Relaxed surfaces of MnFe4Si3 (Amm2)

Miller indices refer to the conventional cell with roughly a = 4.7 Å, b = 11.6 Å, c = 6.8 Å. A slab's termination, or an adsorbate's site, needn't be the most stable one. Unless it was free, the lattice is the bulk crystal's, which may come from another functional.

A (100) slab with CO2H added as an adsorbate (CFe16HMn4O2Si12, net moment 39.6 μB), relaxed in RPBE with the first 17 atoms held:
36
Lattice="6.7957 0 0 -3.3303 5.9237 0 0 0 23.7197" pbc="T T F"
Fe 3.846 2.653 5.97
Si 3.132 0.66 6.972
Si -0.865 3.089 6.967
Si 2.396 4.18 7.007
Mn 5.609 0.691 7.219
Mn -2.178 5.208 7.22
Fe 1.206 2.004 7.341
Fe 0.415 4.646 8.1
Fe 3.843 2.646 8.239
Fe 2.034 0.69 9.427
Si 4.515 0.681 9.427
Fe -0.396 2.111 9.427
Si 1.765 3.016 9.427
Si -1.619 4.269 9.427
Fe 2.994 5.117 9.427
Fe 3.844 2.652 10.61
Fe 0.429 4.65 10.61
Si 3.133 0.725 11.735
Fe 1.251 2.135 11.745
Si -0.933 3.059 11.725
Si 2.461 4.167 11.736
Mn 5.586 0.665 11.752
Mn -2.148 5.208 11.771
Fe 0.422 4.632 12.964
Fe 3.844 2.653 13.142
Fe 1.943 0.7 13.844
Fe -0.35 1.976 13.822
Fe 3.048 5.203 13.855
Si 4.451 0.671 14.189
Si 1.79 3.068 14.212
Si -1.599 4.235 14.199
Fe 0.418 4.674 15.381
O -0.149 3.644 17.145
O 1.022 5.523 17.225
C 0.444 4.552 17.816
H 0.458 4.497 18.922
